Relaxed structures: Cm InGa3N4(010) [wurtzite (11-20)] on Pmc21 AlInN2(100) [wurtzite (11-20)]

1 cell of InGa3N4(010) on 2 of AlInN2(100), with [001] along [010]; the film is strained by +1.6% and +0.6% in the plane and −0.7% along its normal. The learned potential PET-MAD placed the film on the substrate, for up to three pairs of terminations. DFT then relaxed up to 6 Å on each side of the interface, with the rest of the substrate held and the rest of the film rigid, and the same atoms of each slab alone.

The interface (24 Al, 42 Ga, 38 In and 104 N atoms), relaxed in r2SCAN+rVV10:
208
Lattice="0 5.7621 0 -10.7364 0 0 0 0 53.76" pbc="T T F"
N -5.925 1.071 6.516
N -0.557 1.071 6.516
N -8.611 4.695 6.518
N -3.243 4.695 6.518
In -7.981 0.914 6.557
In -2.613 0.914 6.557
In -10.666 4.851 6.555
In -5.298 4.851 6.555
Al -5.379 1.951 8.077
Al -0.011 1.951 8.077
N -8.867 2.113 8.061
N -3.499 2.113 8.061
N -6.182 3.653 8.06
N -0.814 3.653 8.06
Al -8.063 3.813 8.077
Al -2.695 3.813 8.077
In -8.062 1.01 9.74
In -2.693 1.01 9.74
N -5.878 1.095 9.743
N -0.51 1.095 9.743
N -8.561 4.669 9.745
N -3.193 4.669 9.745
In -5.377 4.753 9.741
In -0.009 4.753 9.741
Al -10.725 1.957 11.376
Al -5.357 1.957 11.376
N -8.849 2.109 11.376
N -3.481 2.109 11.376
N -6.165 3.653 11.376
N -0.796 3.653 11.376
Al -8.041 3.805 11.376
Al -2.673 3.805 11.376
In -8.048 1.014 13.02
In -2.68 1.014 13.02
N -5.867 1.093 13.02
N -0.499 1.093 13.02
In -10.732 4.748 13.02
N -8.551 4.669 13.02
In -5.364 4.748 13.02
N -3.183 4.669 13.02
Al -10.725 1.957 14.664
Al -5.357 1.957 14.664
N -8.849 2.109 14.664
N -3.481 2.109 14.664
N -6.165 3.653 14.664
N -0.796 3.653 14.664
Al -8.041 3.805 14.664
Al -2.673 3.805 14.664
In -8.048 1.014 16.308
In -2.68 1.014 16.308
N -5.867 1.093 16.308
N -0.499 1.093 16.308
In -10.732 4.748 16.308
N -8.551 4.669 16.308
In -5.364 4.748 16.308
N -3.183 4.669 16.308
Al -10.725 1.957 17.952
Al -5.357 1.957 17.952
N -8.849 2.109 17.952
N -3.481 2.109 17.952
N -6.165 3.653 17.952
N -0.796 3.653 17.952
Al -8.041 3.805 17.952
Al -2.673 3.805 17.952
In -8.048 1.014 19.596
In -2.68 1.014 19.596
N -5.867 1.093 19.596
N -0.499 1.093 19.596
In -10.732 4.748 19.596
N -8.551 4.669 19.596
In -5.364 4.748 19.596
N -3.183 4.669 19.596
Al -10.73 1.96 21.238
Al -5.351 1.962 21.238
N -8.85 2.109 21.226
N -3.473 2.098 21.247
Al -8.041 3.805 21.23
Al -2.668 3.798 21.222
N -6.159 3.663 21.257
N -0.785 3.667 21.258
N -3.198 4.65 22.831
In -8.048 1.009 22.857
In -2.704 0.994 22.904
N -5.858 1.109 22.885
N -0.53 1.101 22.864
N -8.552 4.67 22.858
In -5.378 4.748 22.927
In -0.004 4.757 22.925
Al -5.339 1.946 24.541
Al -0.046 1.948 24.516
N -8.895 2.101 24.475
Al -8.076 3.791 24.496
Al -2.698 3.823 24.473
N -3.431 2.071 24.622
N -6.155 3.687 24.642
N -0.794 3.71 24.641
N -3.418 4.873 25.869
In -8.066 0.936 26.049
N -0.679 0.915 26.043
N -8.768 4.679 26.03
N -5.91 0.92 26.053
Ga -2.713 0.94 26.067
Ga -5.388 4.77 26.1
Ga -0.015 4.76 26.113
In -2.707 3.822 27.601
N -3.366 1.789 27.696
Ga -5.332 1.877 27.689
Ga -0.048 1.902 27.685
N -8.842 2.024 27.672
Ga -8.082 3.799 27.666
N -6.042 3.786 27.707
N -0.571 3.81 27.723
In -8.058 0.937 29.292
N -5.922 0.928 29.3
Ga -2.704 0.903 29.298
N -0.684 0.9 29.295
N -8.732 4.681 29.288
Ga -10.7 4.766 29.308
Ga -5.405 4.778 29.307
N -3.467 4.888 29.255
N -3.36 1.8 30.907
Ga -5.325 1.884 30.908
Ga -0.049 1.893 30.908
N -8.846 2.019 30.907
Ga -8.073 3.793 30.908
N -6.056 3.781 30.909
In -2.69 3.819 30.907
N -0.551 3.815 30.909
In -8.058 0.938 32.528
N -5.919 0.934 32.529
Ga -2.704 0.912 32.528
N -0.688 0.9 32.529
N -8.729 4.681 32.528
Ga -10.694 4.765 32.529
Ga -5.417 4.774 32.529
N -3.478 4.9 32.528
N -3.36 1.8 34.149
Ga -5.325 1.884 34.15
Ga -0.049 1.893 34.15
N -8.846 2.019 34.149
Ga -8.073 3.793 34.149
In -2.69 3.819 34.149
N -6.056 3.781 34.15
N -0.551 3.815 34.15
In -8.058 0.938 35.77
N -5.919 0.934 35.771
Ga -2.704 0.912 35.77
N -0.688 0.9 35.771
N -8.729 4.681 35.77
Ga -10.694 4.765 35.771
Ga -5.417 4.774 35.771
N -3.478 4.9 35.77
N -3.36 1.8 37.391
Ga -5.325 1.884 37.391
Ga -0.049 1.893 37.391
N -8.846 2.019 37.391
Ga -8.073 3.793 37.391
N -6.056 3.781 37.392
In -2.69 3.819 37.39
N -0.551 3.815 37.392
In -8.058 0.938 39.011
N -5.919 0.934 39.012
Ga -2.704 0.912 39.011
N -0.688 0.9 39.012
N -8.729 4.681 39.011
Ga -10.694 4.765 39.012
Ga -5.417 4.774 39.012
N -3.478 4.9 39.011
N -3.36 1.8 40.632
Ga -5.325 1.884 40.633
Ga -0.049 1.893 40.633
N -8.846 2.019 40.632
Ga -8.073 3.793 40.632
N -6.056 3.781 40.633
In -2.69 3.819 40.632
N -0.551 3.815 40.633
In -8.058 0.938 42.253
N -5.919 0.934 42.254
Ga -2.704 0.912 42.253
N -0.688 0.9 42.254
N -8.729 4.681 42.253
Ga -10.694 4.765 42.254
Ga -5.417 4.774 42.254
N -3.478 4.9 42.253
Ga -5.331 1.894 43.824
Ga -0.036 1.916 43.832
Ga -8.07 3.771 43.845
N -6.046 3.785 43.839
N -3.36 1.797 43.878
N -8.828 1.986 43.919
In -2.702 3.833 43.898
N -0.559 3.829 43.855
N -5.951 0.902 45.428
N -0.694 0.932 45.493
N -8.768 4.658 45.476
Ga -10.733 4.803 45.502
Ga -5.413 4.791 45.484
In -8.075 0.883 45.617
Ga -2.724 0.93 45.553
N -3.47 4.907 45.589
Ga -10.626 2.133 46.816
Ga -5.258 2.083 46.771
Ga -7.982 3.559 46.844
N -6.139 3.722 46.924
N -3.468 1.814 47.107
In -2.618 3.7 47.105
N -0.585 3.842 47.052
N -8.842 1.968 47.256

The strained slab of Cm InGa3N4(010) [wurtzite (11-20)] alone (42 Ga, 14 In and 56 N atoms), relaxed in r2SCAN+rVV10:
112
Lattice="0 5.7621 0 -10.7364 0 0 0 0 34.56" pbc="T T F"
N -3.473 4.85 6.599
In -7.988 0.839 6.724
N -5.951 0.955 6.822
N -8.825 4.709 6.766
N -0.765 0.835 6.942
Ga -2.61 0.677 7.015
Ga -10.613 4.964 7.098
Ga -5.254 5.011 7.054
In -2.706 3.762 8.239
N -8.835 2.028 8.262
Ga -8.086 3.813 8.311
N -3.401 1.776 8.386
Ga -5.367 1.919 8.365
Ga -0.04 1.908 8.375
N -6.061 3.806 8.377
N -0.586 3.778 8.434
N -3.462 4.866 9.941
N -5.932 0.945 10.015
Ga -2.703 0.887 10.013
N -0.677 0.901 10.027
In -8.073 0.95 9.951
N -8.73 4.675 9.989
Ga -10.699 4.769 10.036
Ga -5.405 4.796 10.028
N -3.361 1.797 11.607
Ga -5.326 1.881 11.608
Ga -0.05 1.89 11.608
N -8.847 2.017 11.607
Ga -8.074 3.79 11.607
N -6.057 3.778 11.608
In -2.691 3.816 11.607
N -0.552 3.812 11.608
In -8.059 0.935 13.228
N -5.92 0.931 13.229
Ga -2.705 0.909 13.228
N -0.689 0.897 13.229
N -8.729 4.678 13.228
Ga -10.694 4.762 13.229
Ga -5.418 4.771 13.229
N -3.479 4.897 13.228
N -3.361 1.797 14.849
Ga -5.326 1.881 14.85
Ga -0.05 1.89 14.85
N -8.847 2.017 14.849
Ga -8.074 3.79 14.849
N -6.057 3.778 14.85
In -2.691 3.816 14.849
N -0.552 3.812 14.85
In -8.059 0.935 16.47
N -5.92 0.931 16.471
Ga -2.705 0.909 16.47
N -0.689 0.897 16.471
N -8.729 4.678 16.47
Ga -10.694 4.762 16.471
Ga -5.418 4.771 16.47
N -3.479 4.897 16.47
N -3.361 1.797 18.09
Ga -5.326 1.881 18.091
Ga -0.05 1.89 18.091
N -8.847 2.017 18.09
Ga -8.074 3.79 18.09
N -6.057 3.778 18.091
In -2.691 3.816 18.09
N -0.552 3.812 18.091
In -8.059 0.935 19.711
N -5.92 0.931 19.712
Ga -2.705 0.909 19.711
N -0.689 0.897 19.712
N -8.729 4.678 19.711
Ga -10.694 4.762 19.712
Ga -5.418 4.771 19.712
N -3.479 4.897 19.711
N -3.361 1.797 21.332
Ga -5.326 1.881 21.333
Ga -0.05 1.89 21.333
N -8.847 2.017 21.332
Ga -8.074 3.79 21.332
N -6.057 3.778 21.333
In -2.691 3.816 21.332
N -0.552 3.812 21.333
In -8.059 0.935 22.953
N -5.92 0.931 22.954
Ga -2.705 0.909 22.953
N -0.689 0.897 22.954
N -8.729 4.678 22.953
Ga -10.694 4.762 22.953
Ga -5.418 4.771 22.953
N -3.479 4.897 22.953
Ga -5.332 1.891 24.524
Ga -0.037 1.913 24.532
Ga -8.071 3.768 24.545
N -6.047 3.782 24.539
N -3.361 1.794 24.578
N -8.829 1.983 24.619
In -2.703 3.83 24.598
N -0.56 3.826 24.555
N -5.952 0.899 26.128
N -0.695 0.929 26.193
N -8.769 4.655 26.176
Ga -10.734 4.8 26.202
Ga -5.414 4.788 26.184
In -8.076 0.88 26.316
Ga -2.725 0.927 26.253
N -3.471 4.904 26.289
Ga -10.627 2.13 27.515
Ga -5.259 2.08 27.471
Ga -7.983 3.556 27.544
N -6.14 3.719 27.624
N -3.469 1.811 27.807
In -2.619 3.697 27.805
N -0.586 3.84 27.752
N -8.843 1.965 27.956

The interface (24 Al, 42 Ga, 38 In and 104 N atoms), relaxed in r2SCAN+rVV10:
208
Lattice="0 5.7621 0 -10.7364 0 0 0 0 56" pbc="T T F"
N -8.913 2.096 7.501
N -3.545 2.096 7.501
N -6.229 3.668 7.5
N -0.86 3.668 7.5
Al -10.662 2.176 7.815
Al -5.294 2.176 7.815
Al -7.977 3.588 7.815
Al -2.609 3.588 7.815
In -8.078 0.976 9.086
In -2.71 0.976 9.086
In -5.394 4.79 9.086
In -0.026 4.79 9.086
N -5.904 1.093 9.208
N -0.536 1.093 9.208
N -8.587 4.671 9.208
N -3.219 4.671 9.208
Al -10.721 1.969 10.844
Al -5.353 1.969 10.844
N -8.835 2.084 10.796
N -3.467 2.084 10.796
N -6.149 3.679 10.795
N -0.781 3.679 10.795
Al -8.036 3.794 10.844
Al -2.668 3.794 10.844
In -8.048 1.014 12.457
In -2.68 1.014 12.457
N -5.867 1.093 12.457
N -0.499 1.093 12.457
In -10.732 4.748 12.457
N -8.551 4.669 12.457
In -5.364 4.748 12.457
N -3.183 4.669 12.457
Al -10.725 1.957 14.101
Al -5.357 1.957 14.101
N -8.849 2.109 14.101
N -3.481 2.109 14.101
N -6.165 3.653 14.101
N -0.796 3.653 14.101
Al -8.041 3.805 14.101
Al -2.673 3.805 14.101
In -8.048 1.014 15.745
In -2.68 1.014 15.745
N -5.867 1.093 15.745
N -0.499 1.093 15.745
In -10.732 4.748 15.745
N -8.551 4.669 15.745
In -5.364 4.748 15.745
N -3.183 4.669 15.745
Al -10.725 1.957 17.389
Al -5.357 1.957 17.389
N -8.849 2.109 17.389
N -3.481 2.109 17.389
N -6.165 3.653 17.389
N -0.796 3.653 17.389
Al -8.041 3.805 17.389
Al -2.673 3.805 17.389
In -8.048 1.014 19.033
In -2.68 1.014 19.033
N -5.867 1.093 19.033
N -0.499 1.093 19.033
In -10.732 4.748 19.033
N -8.551 4.669 19.033
In -5.364 4.748 19.033
N -3.183 4.669 19.033
Al -10.725 1.957 20.677
Al -5.357 1.957 20.677
N -8.849 2.109 20.677
N -3.481 2.109 20.677
N -6.165 3.653 20.677
N -0.796 3.653 20.677
Al -8.041 3.805 20.677
Al -2.673 3.805 20.677
In -8.051 1.013 22.317
In -2.689 1.01 22.321
N -5.872 1.092 22.323
N -0.51 1.095 22.32
N -8.56 4.673 22.313
In -5.369 4.747 22.332
N -3.193 4.677 22.276
In -0.003 4.751 22.33
Al -8.047 3.8 23.948
Al -2.685 3.811 23.898
Al -5.359 1.965 23.966
Al -0.002 1.965 23.964
N -8.863 2.11 23.952
N -3.483 2.116 23.962
N -6.175 3.656 23.979
N -0.8 3.671 23.997
N -3.292 4.735 25.401
In -8.056 1.016 25.586
In -2.701 1.005 25.603
N -5.893 1.108 25.598
N -0.532 1.09 25.588
N -8.538 4.676 25.575
In -10.704 4.759 25.648
In -5.436 4.756 25.653
In -2.71 3.836 27.245
Ga -5.369 1.899 27.34
Ga -0.015 1.914 27.32
N -8.819 2.026 27.268
Ga -8.066 3.801 27.299
N -3.429 1.849 27.415
N -6.088 3.745 27.444
N -0.593 3.769 27.434
In -8.075 0.937 28.91
N -5.947 0.915 28.94
N -0.689 0.898 28.921
N -8.751 4.682 28.913
N -3.484 4.913 28.884
Ga -2.716 0.923 28.953
Ga -10.713 4.765 28.974
Ga -5.421 4.778 28.977
N -8.855 2.02 30.535
Ga -8.087 3.79 30.541
In -2.708 3.826 30.525
N -3.375 1.804 30.563
Ga -5.341 1.88 30.552
Ga -0.055 1.901 30.552
N -6.065 3.777 30.571
N -0.572 3.811 30.573
In -8.068 0.937 32.164
N -5.929 0.933 32.165
Ga -2.714 0.911 32.164
N -0.697 0.899 32.165
N -8.738 4.68 32.164
Ga -10.703 4.764 32.165
Ga -5.427 4.773 32.165
N -3.487 4.9 32.164
N -3.37 1.799 33.785
Ga -5.335 1.883 33.785
Ga -0.058 1.892 33.785
N -8.856 2.019 33.785
Ga -8.082 3.792 33.785
N -6.066 3.78 33.786
In -2.7 3.818 33.785
N -0.561 3.814 33.786
In -8.068 0.937 35.405
N -5.929 0.933 35.406
Ga -2.714 0.911 35.406
N -0.697 0.899 35.406
N -8.738 4.68 35.405
Ga -10.703 4.764 35.406
Ga -5.427 4.773 35.406
N -3.487 4.9 35.405
N -3.37 1.799 37.026
Ga -5.335 1.883 37.027
Ga -0.058 1.892 37.027
N -8.856 2.019 37.026
Ga -8.082 3.792 37.026
N -6.066 3.78 37.027
In -2.7 3.818 37.026
N -0.561 3.814 37.027
In -8.068 0.937 38.647
N -5.929 0.933 38.648
Ga -2.714 0.911 38.647
N -0.697 0.899 38.648
N -8.738 4.68 38.647
Ga -10.703 4.764 38.648
Ga -5.427 4.773 38.648
N -3.487 4.9 38.647
N -3.37 1.799 40.268
Ga -5.335 1.883 40.268
Ga -0.058 1.892 40.268
N -8.856 2.019 40.268
Ga -8.082 3.792 40.268
N -6.066 3.78 40.269
In -2.7 3.818 40.267
N -0.561 3.814 40.269
In -8.068 0.937 41.888
N -5.929 0.933 41.889
Ga -2.714 0.911 41.889
N -0.697 0.899 41.889
N -8.738 4.68 41.888
Ga -10.703 4.764 41.889
Ga -5.427 4.773 41.889
N -3.487 4.9 41.888
N -3.37 1.799 43.509
Ga -5.335 1.883 43.51
Ga -0.058 1.892 43.51
N -8.856 2.019 43.509
Ga -8.082 3.792 43.509
N -6.066 3.78 43.51
In -2.7 3.818 43.509
N -0.561 3.814 43.51
N -5.937 0.947 45.111
Ga -2.712 0.889 45.102
N -0.688 0.903 45.095
N -8.738 4.677 45.134
Ga -10.709 4.774 45.08
Ga -5.414 4.796 45.089
In -8.08 0.951 45.154
N -3.47 4.866 45.175
N -3.41 1.776 46.732
Ga -0.055 1.909 46.741
N -6.072 3.812 46.749
N -0.593 3.783 46.685
Ga -5.375 1.921 46.759
N -8.848 2.025 46.845
Ga -8.101 3.81 46.809
In -2.716 3.764 46.873
Ga -10.636 4.964 48.028
Ga -2.623 0.677 48.101
Ga -5.268 5.013 48.072
N -0.78 0.84 48.18
N -5.963 0.961 48.309
In -7.996 0.818 48.362
N -8.846 4.694 48.364
N -3.483 4.848 48.513
